Relaxed crystal structures

Ga4Ge3O12 (C2/m), relaxed in r2SCAN:
{"group": "C2/m", "cell": {"a": 13.674, "b": 2.947, "c": 10.087, "beta": 107.07}, "sites": [["Ge", "2a", 0, 0, 0], ["Ge", "4i", 0.43, 0, 0.2675], ["Ga", "4i", 0.1453, 0, 0.4769], ["Ga", "4i", 0.705, 0, 0.2041], ["O", "4i", 0.4701, 0, 0.1006], ["O", "4i", 0.1386, 0, 0.1147], ["O", "4i", 0.0179, 0, 0.3295], ["O", "4i", 0.8368, 0, 0.1905], ["O", "4i", 0.6156, 0, 0.5786], ["O", "4i", 0.7046, 0, 0.3877]]}

Al4Ge3O12 (C2/m), relaxed in r2SCAN:
{"group": "C2/m", "cell": {"a": 13.412, "b": 2.888, "c": 9.951, "beta": 107.7}, "sites": [["Ge", "2a", 0, 0, 0], ["Ge", "4i", 0.4295, 0, 0.2727], ["Al", "4i", 0.1483, 0, 0.4769], ["Al", "4i", 0.7043, 0, 0.2085], ["O", "4i", 0.4666, 0, 0.0996], ["O", "4i", 0.1412, 0, 0.126], ["O", "4i", 0.0212, 0, 0.3343], ["O", "4i", 0.833, 0, 0.1951], ["O", "4i", 0.6162, 0, 0.5716], ["O", "4i", 0.7058, 0, 0.3887]]}

Al4Si3O12 (C2/m), relaxed in r2SCAN:
{"group": "C2/m", "cell": {"a": 13.098, "b": 2.78, "c": 9.607, "beta": 106.71}, "sites": [["Si", "2a", 0, 0, 0], ["Si", "4i", 0.4304, 0, 0.2675], ["Al", "4i", 0.145, 0, 0.4764], ["Al", "4i", 0.7049, 0, 0.2011], ["O", "4i", 0.4708, 0, 0.1013], ["O", "4i", 0.1368, 0, 0.1128], ["O", "4i", 0.0167, 0, 0.3299], ["O", "4i", 0.8374, 0, 0.191], ["O", "4i", 0.6141, 0, 0.5804], ["O", "4i", 0.7042, 0, 0.3855]]}

Co4Si3O12 (I-42d), relaxed in r2SCAN:
{"group": "I-42d", "cell": {"a": 6.46, "c": 16.831}, "sites": [["Si", "4a", 0, 0, 0], ["Si", "8d", 0.6522, 0.25, 0.125], ["Co", "8d", 0.2566, 0.25, 0.125], ["Co", "8c", 0, 0, 0.2235], ["O", "16e", 0.0633, 0.2182, 0.0428], ["O", "16e", 0.4815, 0.2955, 0.1958], ["O", "16e", 0.2165, 0.5392, 0.1053]]}

Ga4Si3O12 (I-42d), relaxed in r2SCAN:
{"group": "I-42d", "cell": {"a": 6.571, "c": 17.774}, "sites": [["Si", "4a", 0, 0, 0], ["Si", "8d", 0.6582, 0.25, 0.125], ["Ga", "8d", 0.255, 0.25, 0.125], ["Ga", "8c", 0, 0, 0.228], ["O", "16e", 0.0658, 0.2115, 0.0425], ["O", "16e", 0.4909, 0.2999, 0.1916], ["O", "16e", 0.2144, 0.5452, 0.1021]]}

Al4Si3O12 (I4122), relaxed in r2SCAN:
{"group": "I4_122", "cell": {"a": 6.368, "c": 17.536}, "sites": [["Si", "4a", 0, 0, 0], ["Si", "8f", 0.6582, 0.25, 0.125], ["Al", "8f", 0.2496, 0.25, 0.125], ["Al", "8c", 0, 0, 0.2272], ["O", "16g", 0.0253, 0.2174, 0.0479], ["O", "16g", 0.4874, 0.3014, 0.193], ["O", "16g", 0.223, 0.5294, 0.1011]]}

Al4Si3O12 (Pnma), relaxed in r2SCAN:
{"group": "Pbnm", "cell": {"a": 4.598, "b": 9.779, "c": 16.723}, "sites": [["Al", "4a", 0, 0, 0], ["Al", "8d", 0.9788, 0.2842, 0.0946], ["Al", "4c", 0.9857, 0.2451, 0.75], ["Si", "8d", 0.4347, 0.101, 0.0816], ["Si", "4c", 0.4306, 0.0689, 0.75], ["O", "8d", 0.7857, 0.1092, 0.0754], ["O", "4c", 0.7678, 0.0979, 0.75], ["O", "8d", 0.2007, 0.4465, 0.0767], ["O", "4c", 0.1456, 0.4106, 0.75], ["O", "8d", 0.2582, 0.1557, -0.0023], ["O", "8d", 0.2847, 0.1997, 0.146], ["O", "8d", 0.2712, 0.1566, 0.6767]]}
